Relaxed crystal structures

CoNi7 (Im-3m), relaxed in r2SCAN:
{"group": "Im-3m", "cell": {"a": 5.543}, "sites": [["Co", "2a", 0, 0, 0], ["Ni", "6b", 0, 0.5, 0.5], ["Ni", "8c", 0.25, 0.25, 0.25]]}

CoNi7 (P-6m2), relaxed in r2SCAN:
{"group": "P-6m2", "cell": {"a": 4.915, "c": 4.034}, "sites": [["Co", "1a", 0, 0, 0], ["Ni", "3j", 0.5001, 0.4999, 0], ["Ni", "1f", "2/3", "1/3", 0.5], ["Ni", "3k", 0.1665, 0.8335, 0.5]]}

CoNi5 (F-43m), relaxed in r2SCAN:
{"group": "F-43m", "cell": {"a": 6.435}, "sites": [["Co", "4a", 0, 0, 0], ["Ni", "4c", 0.25, 0.25, 0.25], ["Ni", "16e", 0.6247, 0.6247, 0.6247]]}

CoNi8 (Cmcm), relaxed in r2SCAN:
{"group": "Cmcm", "cell": {"a": 2.444, "b": 8.108, "c": 19.292}, "sites": [["Co", "4c", 0, 0.2762, 0.25], ["Ni", "8f", 0, 0.548, 0.1895], ["Ni", "8f", 0, 0.8194, 0.1382], ["Ni", "8f", 0, 0.0912, 0.0814], ["Ni", "8f", 0, 0.3633, 0.0275]]}

CoNi6 (P-6m2), relaxed in r2SCAN:
{"group": "P-6m2", "cell": {"a": 4.476, "c": 4.439}, "sites": [["Co", "1d", "1/3", "2/3", 0.5], ["Ni", "1f", "2/3", "1/3", 0.5], ["Ni", "2g", 0, 0, 0.2538], ["Ni", "3j", 0.5002, 0.4998, 0]]}
